Relaxed surfaces of InSbSe3 (Pnma)

Miller indices refer to the conventional cell with roughly a = 9.7 Å, b = 4.0 Å, c = 13.9 Å. A slab's termination, or an adsorbate's site, needn't be the most stable one. Unless it was free, the lattice is the bulk crystal's, which may come from another functional.

A (001) slab (4 In, 4 Sb and 12 Se atoms), relaxed in r2SCAN+rVV10:
20
Lattice="4.0001 0 0 0 9.7441 0 0 0 27.044" pbc="T T F"
Se 1 7.965 7.165
Sb 3 9.495 8.206
Se 3 4.715 8.306
In 1 6.227 9.268
Se 1 1.561 9.782
Se 3 8.115 10.378
In 3 3.48 10.67
Se 1 4.975 11.657
Sb 1 0.295 12.086
Se 3 1.92 12.927
Se 3 6.792 14.117
Sb 1 5.167 14.958
Se 1 0.103 15.387
In 3 8.352 16.374
Se 3 3.243 16.666
Se 1 6.433 17.262
In 1 1.355 17.776
Se 3 9.587 18.738
Sb 3 4.622 18.839
Se 1 3.093 19.879
